Relaxed structures from a DFT study of interstitial B at the 90° Shockley partial in Si (Fd-3m)

They can include metastable forms and reference structures, such as a clean host or a free molecule. Learned potentials proposed many of the starting structures, and made any amorphous part.

The defect in the dipole's cell (BSi576, charge -1), relaxed in r2SCAN:
577
Lattice="18.8433 -18.9121 -0.0004 21.0148 18.9121 -0.0003 0 0 15.3992" pbc="T T T"
Si 16.574 -15.343 0.048
Si 16.47 -12.986 0.021
Si 23.093 -12.984 0.039
Si 18.682 -12.196 0.025
Si 25.264 -12.144 0.038
Si 11.932 -9.864 0.012
Si 7.478 -6.669 0.039
Si 9.706 -5.796 0.035
Si 31.835 -2.77 0.046
Si 31.679 -0.433 0.048
Si 35.386 2.76 0.037
Si 30.735 5.751 0.006
Si 32.955 6.648 0.015
Si 26.259 9.045 -0.002
Si 28.5 9.84 0.02
Si 15.157 12.206 0.039
Si 21.754 12.214 0.025
Si 17.335 13.029 0.028
Si 23.971 12.997 0.035
Si 21.018 -16.148 0.079
Si 9.696 -3.378 0.059
Si 5.071 -2.751 0.092
Si 37.993 -0.383 0.114
Si 35.76 0.413 0.13
Si 8.652 2.901 0.124
Si 4.35 3.573 0.089
Si 17.225 15.385 0.068
Si 23.874 15.357 0.071
Si 19.416 16.167 0.067
Si 4.748 -0.393 0.241
Si 2.494 0.405 0.163
Si 9.095 0.622 0.523
Si 11.361 0.632 1.424
B 32.614 0.416 1.632
Si 15.739 -0.395 1.699
Si 13.146 -3.478 1.821
Si 19.888 -3.543 1.843
Si 15.444 -2.742 1.825
Si 22.121 -2.736 1.845
Si 28.965 -0.509 1.774
Si 22.376 -0.383 1.801
Si 17.998 0.397 1.772
Si 24.627 0.403 1.772
Si 32.026 2.441 1.842
Si 18.282 2.747 1.827
Si 11.778 2.915 1.785
Si 13.991 3.603 1.809
Si 20.519 3.552 1.845
Si 14.054 5.943 1.85
Si 13.084 -13.052 1.943
Si 15.312 -12.23 1.939
Si 15.289 -9.855 1.913
Si 21.953 -9.838 1.919
Si 28.524 -9.784 1.876
Si 17.52 -9.063 1.91
Si 10.815 -9.042 1.939
Si 24.149 -9.025 1.917
Si 30.732 -6.761 1.881
Si 17.552 -6.698 1.876
Si 24.171 -6.679 1.887
Si 10.827 -6.634 1.947
Si 13.082 -5.861 1.872
Si 19.784 -5.903 1.876
Si 26.378 -5.898 1.874
Si 26.452 -3.553 1.86
Si 28.679 -2.854 1.871
Si 24.966 2.743 1.855
Si 27.276 3.457 1.858
Si 27.343 5.839 1.891
Si 20.63 5.912 1.875
Si 29.611 6.585 1.927
Si 16.259 6.715 1.87
Si 22.865 6.699 1.885
Si 9.691 6.81 1.865
Si 29.617 9 1.94
Si 16.279 9.06 1.905
Si 22.899 9.062 1.915
Si 11.905 9.832 1.877
Si 25.133 9.841 1.925
Si 18.475 9.868 1.912
Si 18.435 12.224 1.943
Si 17.702 -16.141 1.985
Si 19.899 -15.348 1.995
Si 19.794 -12.991 1.956
Si 21.991 -12.193 1.957
Si 6.322 -5.895 1.967
Si 32.893 -5.908 1.963
Si 32.816 -3.558 2.011
Si 6.249 -3.52 2.004
Si 8.468 -2.652 2.018
Si 34.944 -2.666 1.975
Si 34.489 -0.303 1.971
Si 5.447 2.77 2.024
Si 34.186 3.483 1.957
Si 7.573 3.666 2.036
Si 7.514 5.999 1.968
Si 25.109 12.213 1.954
Si 20.637 13.009 1.953
Si 20.533 15.365 1.985
Si 22.733 16.153 2
Si 1.418 -0.398 2.079
Si 39.025 0.411 2.054
Si 5.816 0.422 2.19
Si 8.094 -0.312 2.381
Si 31.067 0.006 2.668
Si 12.374 -0.305 3.419
Si 14.666 0.408 3.599
Si 12.025 -2.649 3.737
Si 19.063 -0.399 3.71
Si 25.589 -0.406 3.729
Si 27.818 0.305 3.664
Si 21.311 0.41 3.731
Si 14.996 2.753 3.725
Si 10.778 3.766 3.735
Si 18.634 -9.849 3.84
Si 25.223 -9.825 3.846
Si 14.163 -9.064 3.834
Si 20.847 -9.055 3.838
Si 27.418 -9.049 3.805
Si 14.192 -6.68 3.801
Si 20.872 -6.697 3.806
Si 27.41 -6.732 3.801
Si 29.63 -6.06 3.806
Si 16.446 -5.908 3.796
Si 23.082 -5.896 3.807
Si 29.602 -3.758 3.818
Si 16.544 -3.543 3.757
Si 23.171 -3.542 3.776
Si 18.803 -2.752 3.765
Si 25.384 -2.759 3.776
Si 28.364 2.622 3.799
Si 21.6 2.76 3.771
Si 30.762 3.225 3.811
Si 17.218 3.544 3.754
Si 23.863 3.546 3.779
Si 30.732 5.696 3.839
Si 17.323 5.902 3.789
Si 23.971 5.908 3.808
Si 10.783 6.072 3.778
Si 19.538 6.705 3.802
Si 26.229 6.665 3.816
Si 13.001 6.753 3.778
Si 26.258 9.046 3.845
Si 13.002 9.075 3.8
Si 19.569 9.065 3.831
Si 15.195 9.86 3.828
Si 21.787 9.853 3.842
Si 21.015 -16.153 3.927
Si 16.551 -15.358 3.901
Si 16.454 -12.999 3.871
Si 23.087 -12.993 3.887
Si 18.669 -12.209 3.873
Si 25.258 -12.158 3.887
Si 11.925 -9.876 3.86
Si 7.48 -6.672 3.884
Si 9.707 -5.797 3.883
Si 9.698 -3.379 3.906
Si 5.072 -2.752 3.939
Si 35.594 0.391 3.944
Si 35.351 2.751 3.906
Si 4.346 3.567 3.937
Si 32.943 6.629 3.865
Si 28.501 9.836 3.863
Si 15.158 12.199 3.864
Si 21.753 12.214 3.871
Si 17.329 13.036 3.862
Si 23.971 12.996 3.882
Si 17.218 15.396 3.881
Si 23.874 15.356 3.917
Si 19.407 16.172 3.908
Si 31.72 -2.882 4.009
Si 37.889 -0.388 3.95
Si 2.495 0.402 4.006
Si 8.653 2.901 3.973
Si 4.75 -0.394 4.088
Si 9.1 0.622 4.37
Si 31.017 -0.742 4.796
Si 11.365 0.633 5.273
Si 28.799 -0.692 5.524
Si 15.736 -0.395 5.553
Si 17.994 0.398 5.628
Si 11.779 2.916 5.634
Si 28.521 -9.791 5.728
Si 30.734 -6.783 5.736
Si 17.553 -6.696 5.727
Si 24.131 -6.721 5.739
Si 26.33 -5.968 5.727
Si 13.082 -5.862 5.721
Si 19.784 -5.904 5.729
Si 26.34 -3.646 5.715
Si 13.146 -3.479 5.671
Si 19.886 -3.544 5.698
Si 28.533 -2.983 5.722
Si 15.444 -2.743 5.676
Si 22.117 -2.739 5.704
Si 22.352 -0.385 5.673
Si 24.589 0.412 5.668
Si 18.28 2.747 5.678
Si 24.953 2.752 5.708
Si 27.26 3.482 5.715
Si 13.992 3.604 5.658
Si 20.516 3.553 5.697
Si 14.054 5.944 5.698
Si 20.629 5.912 5.724
Si 27.336 5.856 5.743
Si 16.259 6.715 5.716
Si 22.864 6.7 5.735
Si 9.689 6.805 5.716
Si 16.279 9.061 5.747
Si 11.905 9.815 5.729
Si 17.696 -16.148 5.83
Si 19.893 -15.356 5.841
Si 13.091 -13.024 5.8
Si 19.785 -13.002 5.804
Si 15.318 -12.216 5.792
Si 21.981 -12.208 5.806
Si 21.935 -9.857 5.769
Si 15.292 -9.846 5.764
Si 17.523 -9.059 5.76
Si 24.128 -9.057 5.768
Si 10.815 -9.043 5.787
Si 10.826 -6.634 5.795
Si 32.915 -5.977 5.808
Si 6.324 -5.896 5.813
Si 6.252 -3.522 5.849
Si 34.991 -2.755 5.843
Si 31.956 2.652 5.835
Si 34.18 3.52 5.823
Si 7.512 5.996 5.818
Si 29.611 6.575 5.764
Si 29.618 8.995 5.779
Si 22.899 9.063 5.763
Si 25.133 9.841 5.773
Si 18.475 9.869 5.755
Si 18.433 12.227 5.781
Si 25.11 12.212 5.801
Si 20.637 13.009 5.797
Si 20.531 15.365 5.826
Si 22.732 16.151 5.843
Si 32.862 -3.646 5.882
Si 8.471 -2.653 5.865
Si 1.403 -0.401 5.907
Si 34.611 -0.413 5.947
Si 38.998 0.403 5.869
Si 5.448 2.768 5.871
Si 7.574 3.664 5.885
Si 5.824 0.421 6.033
Si 8.099 -0.313 6.226
Si 32.357 0.35 6.277
Si 12.373 -0.303 7.271
Si 27.959 0.304 7.485
Si 14.664 0.409 7.452
Si 16.448 -5.904 7.647
Si 29.633 -3.752 7.641
Si 16.545 -3.54 7.609
Si 23.174 -3.535 7.64
Si 18.803 -2.75 7.621
Si 25.389 -2.751 7.637
Si 12.024 -2.648 7.587
Si 19.058 -0.397 7.57
Si 25.684 -0.402 7.559
Si 21.304 0.413 7.601
Si 28.383 2.65 7.629
Si 14.995 2.755 7.577
Si 21.598 2.764 7.624
Si 17.217 3.545 7.604
Si 23.862 3.551 7.637
Si 10.777 3.763 7.585
Si 17.323 5.903 7.638
Si 10.782 6.069 7.629
Si 13.001 6.747 7.631
Si 16.461 -12.992 7.722
Si 23.088 -12.993 7.737
Si 18.675 -12.204 7.723
Si 25.259 -12.158 7.737
Si 11.929 -9.858 7.713
Si 18.637 -9.845 7.691
Si 25.225 -9.825 7.697
Si 14.168 -9.054 7.686
Si 20.85 -9.052 7.69
Si 27.422 -9.049 7.659
Si 7.479 -6.671 7.73
Si 14.195 -6.672 7.652
Si 20.874 -6.694 7.66
Si 27.418 -6.731 7.653
Si 29.64 -6.054 7.656
Si 23.086 -5.892 7.661
Si 9.707 -5.796 7.731
Si 30.728 3.368 7.734
Si 30.718 5.781 7.722
Si 23.969 5.913 7.66
Si 19.538 6.706 7.65
Si 26.227 6.673 7.671
Si 32.95 6.655 7.723
Si 13.003 9.067 7.655
Si 19.57 9.066 7.677
Si 26.256 9.052 7.697
Si 15.201 9.839 7.683
Si 28.501 9.837 7.707
Si 21.787 9.852 7.69
Si 15.172 12.171 7.725
Si 21.755 12.212 7.717
Si 17.345 13.007 7.721
Si 23.973 12.995 7.729
Si 21.018 -16.153 7.771
Si 16.565 -15.351 7.75
Si 9.697 -3.378 7.756
Si 31.766 -2.874 7.808
Si 5.075 -2.754 7.784
Si 37.965 -0.39 7.814
Si 2.501 0.402 7.832
Si 35.708 0.402 7.841
Si 35.369 2.758 7.753
Si 8.652 2.9 7.823
Si 4.349 3.567 7.784
Si 17.25 15.358 7.76
Si 23.878 15.355 7.761
Si 19.429 16.163 7.763
Si 4.753 -0.395 7.923
Si 31.342 -0.593 8.226
Si 9.096 0.62 8.221
Si 11.36 0.632 9.124
Si 29.101 -0.6 9.282
Si 15.735 -0.393 9.406
Si 13.146 -3.474 9.522
Si 28.655 -2.888 9.549
Si 15.444 -2.74 9.527
Si 22.398 -0.383 9.517
Si 17.993 0.401 9.486
Si 24.657 0.404 9.506
Si 18.28 2.752 9.531
Si 11.777 2.915 9.486
Si 13.99 3.604 9.51
Si 13.102 -13.017 9.649
Si 15.327 -12.209 9.642
Si 15.298 -9.839 9.615
Si 21.952 -9.84 9.619
Si 28.522 -9.792 9.581
Si 17.528 -9.054 9.612
Si 10.816 -9.03 9.64
Si 24.146 -9.032 9.618
Si 30.738 -6.78 9.588
Si 17.557 -6.691 9.579
Si 24.166 -6.688 9.588
Si 10.827 -6.625 9.647
Si 13.083 -5.856 9.572
Si 19.788 -5.899 9.581
Si 26.371 -5.915 9.575
Si 26.436 -3.575 9.556
Si 19.89 -3.54 9.553
Si 22.122 -2.733 9.562
Si 24.97 2.751 9.555
Si 27.275 3.478 9.564
Si 20.516 3.557 9.551
Si 14.053 5.943 9.552
Si 20.628 5.917 9.576
Si 27.339 5.858 9.592
Si 29.598 6.627 9.635
Si 16.26 6.709 9.569
Si 22.864 6.703 9.588
Si 9.689 6.804 9.567
Si 29.611 9.028 9.64
Si 16.284 9.051 9.603
Si 22.897 9.066 9.615
Si 11.906 9.817 9.581
Si 25.132 9.845 9.625
Si 18.481 9.857 9.609
Si 18.448 12.209 9.639
Si 20.647 13.002 9.648
Si 17.718 -16.138 9.678
Si 19.91 -15.346 9.688
Si 19.798 -12.99 9.653
Si 21.993 -12.194 9.655
Si 32.922 -5.979 9.652
Si 6.322 -5.897 9.663
Si 32.866 -3.651 9.706
Si 6.249 -3.522 9.7
Si 34.998 -2.755 9.688
Si 8.468 -2.653 9.716
Si 39.079 0.418 9.711
Si 31.978 2.656 9.679
Si 5.445 2.768 9.721
Si 34.197 3.525 9.669
Si 7.572 3.663 9.735
Si 7.512 5.995 9.669
Si 25.107 12.215 9.653
Si 20.551 15.356 9.678
Si 22.747 16.149 9.692
Si 1.454 -0.399 9.751
Si 34.68 -0.4 9.799
Si 5.813 0.419 9.881
Si 32.413 0.328 10.012
Si 8.091 -0.313 10.076
Si 12.368 -0.303 11.121
Si 28.112 0.294 11.313
Si 14.659 0.41 11.302
Si 12.022 -2.647 11.438
Si 19.078 -0.395 11.417
Si 25.787 -0.384 11.393
Si 21.336 0.411 11.444
Si 14.995 2.754 11.427
Si 10.775 3.764 11.437
Si 18.647 -9.835 11.541
Si 25.231 -9.816 11.547
Si 14.172 -9.048 11.536
Si 20.86 -9.041 11.54
Si 27.426 -9.036 11.508
Si 14.198 -6.668 11.502
Si 20.89 -6.683 11.509
Si 27.43 -6.715 11.503
Si 29.647 -6.031 11.504
Si 16.451 -5.9 11.498
Si 23.104 -5.877 11.509
Si 29.664 -3.726 11.492
Si 16.547 -3.537 11.46
Si 23.211 -3.521 11.482
Si 18.807 -2.747 11.472
Si 25.434 -2.725 11.476
Si 28.413 2.653 11.475
Si 21.607 2.764 11.472
Si 17.216 3.548 11.458
Si 23.871 3.547 11.484
Si 17.322 5.906 11.494
Si 23.971 5.91 11.51
Si 10.782 6.07 11.481
Si 19.538 6.707 11.505
Si 26.228 6.671 11.521
Si 12.999 6.753 11.483
Si 13.003 9.075 11.509
Si 19.57 9.066 11.536
Si 26.256 9.052 11.548
Si 15.204 9.841 11.532
Si 21.787 9.853 11.544
Si 21.021 -16.15 11.625
Si 16.585 -15.339 11.596
Si 16.475 -12.982 11.57
Si 23.091 -12.987 11.588
Si 18.686 -12.194 11.573
Si 25.262 -12.151 11.588
Si 11.934 -9.851 11.562
Si 7.476 -6.663 11.587
Si 9.705 -5.793 11.584
Si 9.695 -3.376 11.607
Si 31.807 -2.883 11.64
Si 5.074 -2.754 11.639
Si 38.046 -0.385 11.637
Si 35.834 0.427 11.639
Si 35.397 2.768 11.592
Si 30.747 3.391 11.562
Si 4.351 3.571 11.636
Si 30.727 5.798 11.562
Si 32.96 6.665 11.569
Si 28.497 9.849 11.568
Si 15.178 12.172 11.57
Si 21.755 12.212 11.574
Si 17.353 13.003 11.567
Si 23.973 12.996 11.584
Si 17.265 15.352 11.597
Si 23.876 15.356 11.619
Si 19.442 16.161 11.604
Si 2.504 0.404 11.699
Si 8.65 2.901 11.674
Si 4.754 -0.394 11.784
Si 31.371 -0.599 11.908
Si 9.091 0.621 12.072
Si 11.357 0.632 12.975
Si 29.211 -0.567 13.196
Si 15.735 -0.394 13.25
Si 17.993 0.4 13.324
Si 24.712 0.4 13.344
Si 11.776 2.914 13.335
Si 28.526 -9.782 13.43
Si 30.741 -6.753 13.442
Si 17.563 -6.686 13.427
Si 24.178 -6.675 13.438
Si 13.082 -5.858 13.422
Si 19.796 -5.894 13.428
Si 26.383 -5.891 13.424
Si 13.144 -3.476 13.372
Si 19.905 -3.535 13.398
Si 26.463 -3.548 13.406
Si 28.682 -2.843 13.398
Si 15.441 -2.741 13.376
Si 22.143 -2.729 13.403
Si 22.437 -0.381 13.36
Si 18.282 2.749 13.378
Si 24.983 2.748 13.403
Si 27.285 3.473 13.406
Si 13.99 3.604 13.36
Si 20.519 3.555 13.397
Si 14.054 5.943 13.402
Si 20.63 5.914 13.426
Si 27.345 5.853 13.439
Si 16.257 6.719 13.424
Si 22.865 6.7 13.438
Si 9.691 6.812 13.417
Si 11.906 9.838 13.434
Si 17.716 -16.138 13.531
Si 19.909 -15.344 13.542
Si 13.116 -13.006 13.493
Si 19.799 -12.987 13.505
Si 15.338 -12.199 13.49
Si 21.995 -12.19 13.507
Si 15.304 -9.832 13.463
Si 21.957 -9.834 13.47
Si 10.816 -9.034 13.491
Si 17.534 -9.048 13.46
Si 24.152 -9.021 13.467
Si 10.826 -6.628 13.497
Si 32.93 -5.967 13.496
Si 6.321 -5.894 13.519
Si 35.019 -2.747 13.516
Si 32.605 0.374 13.536
Si 32.01 2.674 13.473
Si 34.216 3.542 13.505
Si 7.514 6 13.519
Si 29.607 6.613 13.487
Si 29.614 9.019 13.492
Si 16.278 9.066 13.462
Si 22.899 9.063 13.466
Si 25.133 9.842 13.477
Si 18.476 9.866 13.465
Si 18.438 12.221 13.5
Si 25.108 12.214 13.506
Si 20.64 13.007 13.503
Si 20.536 15.361 13.537
Si 22.737 16.152 13.55
Si 32.889 -3.643 13.552
Si 6.249 -3.52 13.555
Si 8.468 -2.652 13.569
Si 1.442 -0.396 13.619
Si 34.808 -0.383 13.557
Si 39.062 0.416 13.588
Si 5.446 2.771 13.574
Si 7.572 3.667 13.586
Si 5.812 0.422 13.74
Si 8.09 -0.312 13.931
Si 12.371 -0.304 14.97
Si 28.127 0.311 15.147
Si 14.662 0.408 15.149
Si 27.444 -6.692 15.35
Si 16.448 -5.904 15.345
Si 29.699 -3.656 15.34
Si 16.546 -3.54 15.305
Si 23.215 -3.518 15.332
Si 18.805 -2.75 15.313
Si 25.439 -2.717 15.326
Si 12.022 -2.648 15.288
Si 19.072 -0.398 15.253
Si 25.791 -0.374 15.275
Si 21.324 0.41 15.27
Si 28.413 2.656 15.326
Si 14.995 2.753 15.276
Si 21.607 2.761 15.318
Si 17.217 3.546 15.304
Si 23.872 3.543 15.328
Si 10.776 3.765 15.286
Si 17.323 5.904 15.341
Si 10.783 6.071 15.328
Si 13.001 6.754 15.33
Si 18.645 -9.837 15.39
Si 25.238 -9.807 15.396
Si 14.169 -9.055 15.384
Si 20.859 -9.041 15.389
Si 27.433 -9.019 15.356
Si 14.196 -6.673 15.351
Si 20.889 -6.683 15.357
Si 29.657 -5.977 15.358
Si 23.104 -5.875 15.358
Si 30.759 3.325 15.396
Si 23.973 5.906 15.358
Si 19.538 6.706 15.353
Si 26.232 6.662 15.369
Si 13.003 9.076 15.354
Si 19.57 9.065 15.385
Si 15.195 9.865 15.393
Si 21.787 9.854 15.394
